Relaxed structures from a DFT study of Ti (P63/mmc); in shear on (0001) along [2-1-10]

They can include metastable forms, forms that only their symmetry keeps from distorting, and reference structures, such as a clean host or a free molecule. Many lattices were held, and may come from another functional.

The crystal (Ti), relaxed in r2SCAN with its shear strain held at 1.4% and its other strains free:
{"group": "C2/c", "cell": {"a": 2.936, "b": 5.085, "c": 4.638, "beta": 90.8}, "sites": [["Ti", "4e", 0, "1/3", 0.75]]}

The crystal (Ti), relaxed in r2SCAN with its shear strain held at 3.5% and its other strains free:
{"group": "C2/c", "cell": {"a": 2.936, "b": 5.083, "c": 4.642, "beta": 92.0}, "sites": [["Ti", "4e", 0, 0.3334, 0.75]]}

The crystal (Ti), relaxed in r2SCAN with its shear strain held at 7% and its other strains free:
{"group": "C2/c", "cell": {"a": 2.935, "b": 5.078, "c": 4.654, "beta": 94.0}, "sites": [["Ti", "4e", 0, 0.3336, 0.75]]}

The crystal (Ti), relaxed in r2SCAN with its shear strain held at 10.5% and its other strains free:
{"group": "C2/c", "cell": {"a": 2.934, "b": 5.071, "c": 4.674, "beta": 95.98}, "sites": [["Ti", "4e", 0, 0.3343, 0.25]]}

The crystal (Ti), relaxed in r2SCAN with its shear strain held at 14% and its other strains free:
{"group": "C2/c", "cell": {"a": 2.931, "b": 5.065, "c": 4.699, "beta": 97.94}, "sites": [["Ti", "4e", 0, 0.3364, 0.75]]}

The crystal (Ti), relaxed in r2SCAN with its shear strain held at 21% and its other strains free:
{"group": "C2/c", "cell": {"a": 2.92, "b": 5.07, "c": 4.758, "beta": 101.81}, "sites": [["Ti", "4e", 0, 0.3448, 0.75]]}

The crystal (Ti), relaxed in r2SCAN with its shear strain held at 17.5% and its other strains free:
{"group": "C2/c", "cell": {"a": 2.926, "b": 5.064, "c": 4.728, "beta": 99.88}, "sites": [["Ti", "4e", 0, 0.3398, 0.75]]}

The crystal (Ti), relaxed in PBEsol with its shear strain held at 1.4% and its other strains free:
{"group": "C2/c", "cell": {"a": 2.902, "b": 5.026, "c": 4.59, "beta": 90.8}, "sites": [["Ti", "4e", 0, "1/3", 0.75]]}

The crystal (Ti), relaxed in PBEsol with its shear strain held at 3.5% and its other strains free:
{"group": "C2/c", "cell": {"a": 2.902, "b": 5.023, "c": 4.593, "beta": 92.0}, "sites": [["Ti", "4e", 0, 0.3333, 0.75]]}

The crystal (Ti), relaxed in PBEsol with its shear strain held at 7% and its other strains free:
{"group": "C2/c", "cell": {"a": 2.904, "b": 5.013, "c": 4.604, "beta": 94.0}, "sites": [["Ti", "4e", 0, 0.3331, 0.75]]}

The crystal (Ti), relaxed in PBEsol with its shear strain held at 10.5% and its other strains free:
{"group": "C2/c", "cell": {"a": 2.905, "b": 5.002, "c": 4.622, "beta": 95.99}, "sites": [["Ti", "4e", 0, 0.3339, 0.75]]}

The crystal (Ti), relaxed in PBEsol with its shear strain held at 14% and its other strains free:
{"group": "C2/c", "cell": {"a": 2.9, "b": 4.996, "c": 4.648, "beta": 97.95}, "sites": [["Ti", "4e", 0, 0.3367, 0.75]]}

The crystal (Ti), relaxed in PBEsol with its shear strain held at 21% and its other strains free:
{"group": "C2/c", "cell": {"a": 2.885, "b": 4.996, "c": 4.715, "beta": 101.8}, "sites": [["Ti", "4e", 0, 0.3474, 0.75]]}

The crystal (Ti), relaxed in PBEsol with its shear strain held at 19.25% and its other strains free:
{"group": "C2/c", "cell": {"a": 2.889, "b": 4.994, "c": 4.698, "beta": 100.84}, "sites": [["Ti", "4e", 0, 0.3444, 0.75]]}

The crystal (Ti), relaxed in PBEsol with its shear strain held at 17.5% and its other strains free:
{"group": "C2/c", "cell": {"a": 2.894, "b": 4.993, "c": 4.68, "beta": 99.88}, "sites": [["Ti", "4e", 0, 0.3413, 0.75]]}

The crystal (Ti), relaxed in RPBE with its shear strain held at 1.4% and its other strains free:
{"group": "C2/c", "cell": {"a": 2.966, "b": 5.137, "c": 4.695, "beta": 90.8}, "sites": [["Ti", "4e", 0, "1/3", 0.75]]}

The crystal (Ti), relaxed in RPBE with its shear strain held at 3.5% and its other strains free:
{"group": "C2/c", "cell": {"a": 2.966, "b": 5.135, "c": 4.698, "beta": 92.0}, "sites": [["Ti", "4e", 0, 0.3334, 0.25]]}

The crystal (Ti), relaxed in RPBE with its shear strain held at 7% and its other strains free:
{"group": "C2/c", "cell": {"a": 2.965, "b": 5.128, "c": 4.712, "beta": 94.0}, "sites": [["Ti", "4e", 0, 0.3336, 0.25]]}

The crystal (Ti), relaxed in RPBE with its shear strain held at 10.5% and its other strains free:
{"group": "C2/c", "cell": {"a": 2.963, "b": 5.119, "c": 4.736, "beta": 95.97}, "sites": [["Ti", "4e", 0, 0.3348, 0.25]]}

The crystal (Ti), relaxed in RPBE with its shear strain held at 14% and its other strains free:
{"group": "C2/c", "cell": {"a": 2.958, "b": 5.115, "c": 4.766, "beta": 97.93}, "sites": [["Ti", "4e", 0, 0.3375, 0.25]]}

The crystal (Ti), relaxed in RPBE with its shear strain held at 21% and its other strains free:
{"group": "C2/c", "cell": {"a": 2.942, "b": 5.116, "c": 4.84, "beta": 101.75}, "sites": [["Ti", "4e", 0, 0.3475, 0.25]]}

The crystal (Ti), relaxed in RPBE with its shear strain held at 19.25% and its other strains free:
{"group": "C2/c", "cell": {"a": 2.947, "b": 5.113, "c": 4.821, "beta": 100.8}, "sites": [["Ti", "4e", 0, 0.3444, 0.25]]}

The crystal (Ti), relaxed in RPBE with its shear strain held at 17.5% and its other strains free:
{"group": "C2/c", "cell": {"a": 2.951, "b": 5.113, "c": 4.801, "beta": 99.85}, "sites": [["Ti", "4e", 0, 0.3417, 0.75]]}
